Relaxed structures from a DFT study of Ti(NH3)Cl4 adsorbed on N/Ti-terminated TiN(100)

They can include metastable forms and reference structures, such as a clean host or a free molecule. Learned potentials proposed many of the starting structures, and made any amorphous part.

A slab (Cl4H3N49Ti49), relaxed in rev-vdW-DF2 with the first 48 atoms held:
105
Lattice="10.7848 0 0 -4.148 9.9552 0 0 0 25" pbc="T T F"
N 0.01 0 6
Ti 2.084 0.415 6
N 4.158 0.83 6
Ti 6.232 1.244 6
N 8.306 1.659 6
Ti -0.405 2.074 6
N 1.669 2.489 6
Ti 3.743 2.904 6
N 5.817 3.318 6
Ti 7.891 3.733 6
N -0.82 4.148 6
Ti 1.254 4.563 6
N 3.328 4.978 6
Ti 5.402 5.392 6
N 7.476 5.807 6
Ti -1.234 6.222 6
N 0.84 6.637 6
Ti 2.914 7.052 6
N 4.988 7.466 6
Ti 7.062 7.881 6
N -1.649 8.296 6
Ti 0.425 8.711 6
N 2.499 9.126 6
Ti 4.573 9.54 6
Ti 0.01 0 8.115
N 2.084 0.415 8.115
Ti 4.158 0.83 8.115
N 6.232 1.244 8.115
Ti 8.306 1.659 8.115
N -0.405 2.074 8.115
Ti 1.669 2.489 8.115
N 3.743 2.904 8.115
Ti 5.817 3.318 8.115
N 7.891 3.733 8.115
Ti -0.82 4.148 8.115
N 1.254 4.563 8.115
Ti 3.328 4.978 8.115
N 5.402 5.392 8.115
Ti 7.476 5.807 8.115
N -1.234 6.222 8.115
Ti 0.84 6.637 8.115
N 2.914 7.052 8.115
Ti 4.988 7.466 8.115
N 7.062 7.881 8.115
Ti -1.649 8.296 8.115
N 0.425 8.711 8.115
Ti 2.499 9.126 8.115
N 4.573 9.54 8.115
Ti 2.066 0.387 10.222
N 4.155 0.829 10.239
Ti 6.239 1.24 10.211
N 8.307 1.657 10.239
Ti -0.403 2.052 10.216
N 1.67 2.486 10.239
Ti 3.743 2.904 10.215
N 5.816 3.321 10.239
Ti 7.889 3.755 10.216
N -0.821 4.15 10.239
Ti 1.248 4.567 10.211
N 3.332 4.978 10.239
Ti 5.42 5.42 10.222
Ti -1.269 6.245 10.221
N 0.838 6.637 10.239
Ti 2.935 7.058 10.216
Ti 0.404 8.704 10.216
N 2.501 9.126 10.239
Ti 4.607 9.518 10.221
N 7.474 5.818 10.267
N 4.998 7.468 10.267
N -1.66 8.295 10.267
N -4.135 9.945 10.267
Ti 7.062 7.881 10.422
Ti 4.164 0.845 12.226
Ti 8.293 1.662 12.222
Ti 1.681 2.501 12.226
Ti 5.805 3.307 12.226
Ti -0.806 4.145 12.222
Ti 3.322 4.962 12.226
Ti 0.848 6.626 12.222
Ti 2.491 9.137 12.222
N 2.102 0.441 12.337
N -0.41 2.105 12.326
N 7.896 3.702 12.326
N 5.385 5.366 12.337
N -1.211 6.207 12.334
N 2.883 7.044 12.327
N 0.456 8.718 12.326
N 4.55 9.556 12.334
Ti 0.001 0.054 12.378
N 6.231 1.245 12.377
N 3.743 2.904 12.381
N 1.255 4.562 12.377
Ti 7.485 5.754 12.378
Ti 4.935 7.454 12.378
Ti -1.597 8.309 12.378
N 7.062 7.881 12.488
Ti 7.064 7.883 14.534
Cl -0.048 0.277 14.859
Cl 7.528 5.531 14.859
Cl 4.714 7.41 14.86
Cl -1.371 8.351 14.858
N 7.098 7.905 16.823
H 7.64 7.116 17.184
H 6.15 7.843 17.204
H -3.261 8.77 17.166

A slab (Cl4H3N49Ti49, net moment 0.1 μB), relaxed in rev-vdW-DF2 with the first 48 atoms held:
105
Lattice="10.7848 0 0 -4.148 9.9552 0 0 0 25" pbc="T T F"
N 0.01 0 6
Ti 2.084 0.415 6
N 4.158 0.83 6
Ti 6.232 1.244 6
N 8.306 1.659 6
Ti -0.405 2.074 6
N 1.669 2.489 6
Ti 3.743 2.904 6
N 5.817 3.318 6
Ti 7.891 3.733 6
N -0.82 4.148 6
Ti 1.254 4.563 6
N 3.328 4.978 6
Ti 5.402 5.392 6
N 7.476 5.807 6
Ti -1.234 6.222 6
N 0.84 6.637 6
Ti 2.914 7.052 6
N 4.988 7.466 6
Ti 7.062 7.881 6
N -1.649 8.296 6
Ti 0.425 8.711 6
N 2.499 9.126 6
Ti 4.573 9.54 6
Ti 0.01 0 8.115
N 2.084 0.415 8.115
Ti 4.158 0.83 8.115
N 6.232 1.244 8.115
Ti 8.306 1.659 8.115
N -0.405 2.074 8.115
Ti 1.669 2.489 8.115
N 3.743 2.904 8.115
Ti 5.817 3.318 8.115
N 7.891 3.733 8.115
Ti -0.82 4.148 8.115
N 1.254 4.563 8.115
Ti 3.328 4.978 8.115
N 5.402 5.392 8.115
Ti 7.476 5.807 8.115
N -1.234 6.222 8.115
Ti 0.84 6.637 8.115
N 2.914 7.052 8.115
Ti 4.988 7.466 8.115
N 7.062 7.881 8.115
Ti -1.649 8.296 8.115
N 0.425 8.711 8.115
Ti 2.499 9.126 8.115
N 4.573 9.54 8.115
N 0.006 0 10.24
Ti 2.091 0.414 10.21
N 4.159 0.828 10.238
Ti 6.233 1.219 10.214
N 8.306 1.656 10.239
Ti -0.405 2.075 10.214
N 1.668 2.491 10.239
Ti 3.74 2.925 10.215
N 5.816 3.319 10.24
Ti 7.885 3.74 10.21
N -0.817 4.149 10.237
Ti 1.271 4.585 10.226
Ti 5.371 5.415 10.22
N 7.473 5.808 10.242
Ti -1.22 6.226 10.224
Ti 7.035 7.872 10.22
N -1.65 8.295 10.237
Ti 0.458 8.692 10.224
Ti 4.552 9.513 10.219
N 3.326 4.987 10.26
N 0.852 6.638 10.262
N 4.979 7.466 10.263
N 2.501 9.115 10.26
Ti 2.924 7.054 10.408
Ti 0.011 0.016 12.227
Ti 4.147 0.832 12.223
Ti 8.313 1.669 12.226
Ti 1.66 2.479 12.228
Ti 5.829 3.312 12.223
Ti -0.829 4.122 12.219
Ti 7.475 5.795 12.227
Ti -1.665 8.317 12.215
N 6.226 1.275 12.321
N 3.748 2.872 12.322
N 1.23 4.542 12.347
N 5.425 5.376 12.336
Ti 0.808 6.628 12.322
N 7.093 7.89 12.328
N 0.396 8.718 12.345
N 4.587 9.567 12.336
N 2.081 0.415 12.375
N -0.408 2.074 12.378
N 7.89 3.731 12.375
Ti 3.343 4.926 12.37
N -1.248 6.218 12.38
Ti 5.029 7.479 12.378
Ti 2.494 9.177 12.371
N 2.913 7.051 12.52
H -0.376 6.388 14.349
Ti 2.954 7.059 14.608
Cl 3.303 4.685 14.81
N 0.536 6.591 14.794
Cl 5.249 7.52 14.841
Cl 2.368 9.387 14.81
H 0.742 5.816 15.436
H 0.407 7.421 15.386
Cl 2.602 6.988 16.938
